Relaxed surfaces of MgPt5As (P4/mmm)

Miller indices refer to the conventional cell with roughly a = 4.0 Å, c = 7.1 Å. A slab's termination, or an adsorbate's site, needn't be the most stable one. Unless it was free, the lattice is the bulk crystal's, which may come from another functional.

A (001) slab (2 As, 2 Mg and 10 Pt atoms), relaxed in RPBE:
14
Lattice="5.6705 0 0 0 5.6705 0 0 0 21.5421" pbc="T T F"
As 2.835 0 7.408
Pt 1.365 1.47 8.78
Pt 4.305 1.47 8.78
Pt 1.365 4.201 8.78
Pt 4.305 4.201 8.78
Mg 0 0 10.771
Pt 2.835 0 10.758
Pt 0 2.835 10.784
Mg 2.835 2.835 10.771
Pt 1.47 1.365 12.762
Pt 4.201 1.365 12.762
Pt 1.47 4.305 12.762
Pt 4.201 4.305 12.762
As 0 2.835 14.134

A (001) slab with H added as an adsorbate (2 As, 1 H, 2 Mg and 10 Pt atoms), relaxed in RPBE with the first 9 atoms held:
15
Lattice="5.6705 0 0 0 5.6705 0 0 0 21.5421" pbc="T T F"
As 2.835 0 6.158
Pt 1.365 1.47 7.53
Pt 4.305 1.47 7.53
Pt 1.365 4.201 7.53
Pt 4.305 4.201 7.53
Mg 0 0 9.521
Pt 2.835 0 9.508
Pt 0 2.835 9.534
Mg 2.835 2.835 9.521
Pt 1.456 1.379 11.53
Pt 4.202 1.38 11.546
Pt 1.455 4.304 11.546
Pt 4.22 4.286 11.547
H 3.013 5.493 12.079
As 0.013 2.823 12.918

A (001) slab with H added as an adsorbate (2 As, 1 H, 2 Mg and 10 Pt atoms), relaxed in RPBE with the first 9 atoms held:
15
Lattice="5.6705 0 0 0 5.6705 0 0 0 21.5421" pbc="T T F"
As 2.835 0 6.158
Pt 1.365 1.47 7.53
Pt 4.305 1.47 7.53
Pt 1.365 4.201 7.53
Pt 4.305 4.201 7.53
Mg 0 0 9.521
Pt 2.835 0 9.508
Pt 0 2.835 9.534
Mg 2.835 2.835 9.521
Pt 1.474 1.367 11.507
Pt 1.474 4.303 11.507
Pt 4.226 1.41 11.551
Pt 4.226 4.26 11.551
H 3.924 0 12.528
As 0.076 2.835 12.938

A (001) slab with H added as an adsorbate (2 As, 1 H, 2 Mg and 10 Pt atoms), relaxed in RPBE with the first 9 atoms held:
15
Lattice="5.6705 0 0 0 5.6705 0 0 0 21.5421" pbc="T T F"
As 2.835 0 6.158
Pt 1.365 1.47 7.53
Pt 4.305 1.47 7.53
Pt 1.365 4.201 7.53
Pt 4.305 4.201 7.53
Mg 0 0 9.521
Pt 2.835 0 9.508
Pt 0 2.835 9.534
Mg 2.835 2.835 9.521
Pt 1.483 1.352 11.524
Pt 4.187 1.352 11.524
Pt 1.483 4.318 11.524
Pt 4.187 4.318 11.524
As 0 2.835 12.771
H 0 2.835 14.308

A (001) slab with CO added as an adsorbate (2 As, 1 C, 2 Mg, 1 O and 10 Pt atoms), relaxed in RPBE with the first 9 atoms held:
16
Lattice="5.6705 0 0 0 5.6705 0 0 0 21.5421" pbc="T T F"
As 2.835 0 6.158
Pt 1.365 1.47 7.53
Pt 4.305 1.47 7.53
Pt 1.365 4.201 7.53
Pt 4.305 4.201 7.53
Mg 0 0 9.521
Pt 2.835 0 9.508
Pt 0 2.835 9.534
Mg 2.835 2.835 9.521
Pt 1.475 1.377 11.494
Pt 1.474 4.295 11.493
Pt 4.255 1.409 11.621
Pt 4.256 4.262 11.618
As 0.174 2.837 13
C 3.838 5.668 13.021
O 3.608 0.007 14.178

A (001) slab with CO added as an adsorbate (2 As, 1 C, 2 Mg, 1 O and 10 Pt atoms), relaxed in RPBE with the first 9 atoms held:
16
Lattice="5.6705 0 0 0 5.6705 0 0 0 21.5421" pbc="T T F"
As 2.835 0 6.158
Pt 1.365 1.47 7.53
Pt 4.305 1.47 7.53
Pt 1.365 4.201 7.53
Pt 4.305 4.201 7.53
Mg 0 0 9.521
Pt 2.835 0 9.508
Pt 0 2.835 9.534
Mg 2.835 2.835 9.521
Pt 1.434 1.402 11.504
Pt 4.182 1.347 11.591
Pt 4.266 4.239 11.557
Pt 1.489 4.324 11.591
C 3.078 5.428 12.76
As 0.047 2.788 12.964
O 2.959 5.547 13.945
